Relaxed surfaces of RuBiS (Pc)

Miller indices refer to the conventional cell with roughly a = 6.4 Å, b = 6.3 Å, c = 6.4 Å, beta = 113.0°. A slab's termination, or an adsorbate's site, needn't be the most stable one. Unless it was free, the lattice is the bulk crystal's, which may come from another functional.

A (100) slab (8 Bi, 8 Ru and 8 S atoms), relaxed in r2SCAN with the first 12 atoms held:
24
Lattice="6.3378 0 0 0 6.4201 0 0 0 24.3558" pbc="T T F"
Bi 2.424 1.526 10.175
Bi 3.913 4.736 10.175
Ru 4.992 2.337 10.496
Ru 1.346 5.547 10.496
S 5.607 0.07 11.31
S 0.731 3.28 11.31
Bi 3.95 2.46 13.046
Bi 2.387 5.67 13.046
Ru 1.339 3.194 13.717
Ru 4.999 6.404 13.717
S 0.691 1.011 14.178
S 5.647 4.221 14.178
Bi 2.412 3.022 7.112
Bi 3.925 6.232 7.112
Ru 1.385 0.632 7.992
Ru 4.953 3.843 7.992
S 5.629 1.65 8.336
S 0.709 4.861 8.336
Bi 3.892 0.755 16.108
Bi 2.446 3.965 16.108
Ru 1.263 1.537 16.234
Ru 5.074 4.747 16.234
S 5.65 2.584 16.953
S 0.688 5.794 16.953

A (010) slab (8 Bi, 8 Ru and 8 S atoms), relaxed in r2SCAN:
24
Lattice="6.3406 0 0 -2.5579 5.8885 0 0 0 25.6465" pbc="T T F"
Bi 0.198 1.952 7.19
Bi 1.699 5.153 7.209
Ru 4.134 1.795 8.431
Ru -0.536 4.171 8.499
S 1.922 0.736 8.906
S 3.559 3.981 8.946
S 4.932 1.002 10.325
S 0.64 3.67 10.373
Ru 0.78 1.282 10.998
Ru 2.758 4.73 10.991
Bi 3.162 2.18 12.04
Bi -1.131 4.843 12.076
Bi 0.148 1.899 13.571
Bi 1.883 5.125 13.606
Ru -0.499 4.227 14.649
Ru 4.037 1.786 14.656
S 1.919 0.725 15.273
S 3.653 3.946 15.321
S 4.838 1.037 16.701
S 0.644 3.68 16.74
Ru 0.743 1.226 17.147
Ru 2.855 4.739 17.215
Bi 2.978 2.209 18.438
Bi -1.081 4.896 18.456

A (11-1) slab (12 Bi, 12 Ru and 12 S atoms), relaxed in r2SCAN with the first 14 atoms held:
36
Lattice="6.9988 0 0 -3.427 8.2841 0 0 0 26.4437" pbc="T T F"
Bi -0.109 0.719 11.051
S 0.076 6.518 11.311
S 3.43 6.363 11.559
S 5.289 3.744 12.463
S 1.645 3.526 12.658
Ru -1.521 6.012 12.92
Ru 1.492 5.912 13.05
Ru 3.692 2.245 13.236
Ru -0.293 2.134 13.357
Bi 1.756 0.358 13.85
Bi 5.104 0.141 14.051
Bi 3.542 5.729 14.884
Bi -0.109 5.568 15.132
S 3.503 3.083 15.393
S 0.08 2.083 7.508
S 3.439 1.775 7.8
S 1.831 7.236 8.556
S -1.784 6.947 8.73
Ru 5.478 1.169 8.818
Ru 1.493 0.979 8.924
Ru 0.254 5.794 9.235
Ru 3.266 5.726 9.382
Bi 5.283 3.847 9.697
Bi 1.699 3.616 9.871
Bi 3.524 0.906 10.812
S -0.149 2.933 15.684
S 1.717 0.325 16.457
S 5.069 0.087 16.719
Ru 1.915 2.596 16.987
Ru 4.911 2.51 17.136
Ru 3.687 7.209 17.249
Ru -0.294 7.099 17.386
Bi 1.732 5.206 17.96
Bi -1.937 5.059 18.144
Bi -0.046 1.329 18.765
Bi 3.286 1.252 18.972

A (12-1) slab (16 Bi, 16 Ru and 16 S atoms), relaxed in r2SCAN with the first 14 atoms held:
48
Lattice="6.9988 0 0 0.1448 12.4099 0 0 0 25.9294" pbc="T T F"
Ru 5.478 0.869 11.307
Ru 1.492 0.732 11.397
S 3.648 9.699 12.679
S 1.862 6.701 12.854
S 7.002 9.471 12.862
S 5.216 6.431 12.967
Bi 5.328 3.047 13.05
Ru 0.265 5.031 13.091
Bi 3.687 12.366 13.069
Bi 1.677 2.776 13.168
Ru 3.278 4.887 13.169
Bi 7.034 12.132 13.25
Ru 2.051 8.692 14.032
Ru 5.064 8.555 14.121
S 3.638 6.557 7.312
S 0.066 5.46 7.753
Ru 2.078 5.654 8.582
Ru 5.037 5.532 8.69
S 0.061 1.77 9.887
S 3.444 1.573 10.241
Bi 1.849 7.759 10.213
S 5.428 11.287 10.202
S 1.787 10.972 10.273
Bi 3.44 4.272 10.45
Bi 0.063 4.39 10.357
Bi 5.291 7.466 10.402
Ru 3.834 9.716 10.501
Ru 6.836 9.598 10.617
S 0.061 5.018 15.409
S 5.283 2.098 15.464
S 1.637 1.763 15.621
S 3.414 4.779 15.604
Ru 3.695 0.548 15.77
Bi 0.099 7.714 15.773
Ru 6.681 0.378 15.855
Bi 1.879 10.865 15.908
Bi 3.51 7.429 15.978
Bi 5.221 10.672 16.014
Ru 5.465 4.042 16.695
Ru 1.453 3.843 16.829
Bi 3.502 2.256 18.01
Bi 6.833 2.075 18.159
Ru 0.307 8.093 18.397
S 1.862 9.679 18.352
Ru 3.228 7.912 18.525
Bi 1.622 5.793 18.607
Bi 5.272 5.658 18.875
S 5.273 8.576 18.94
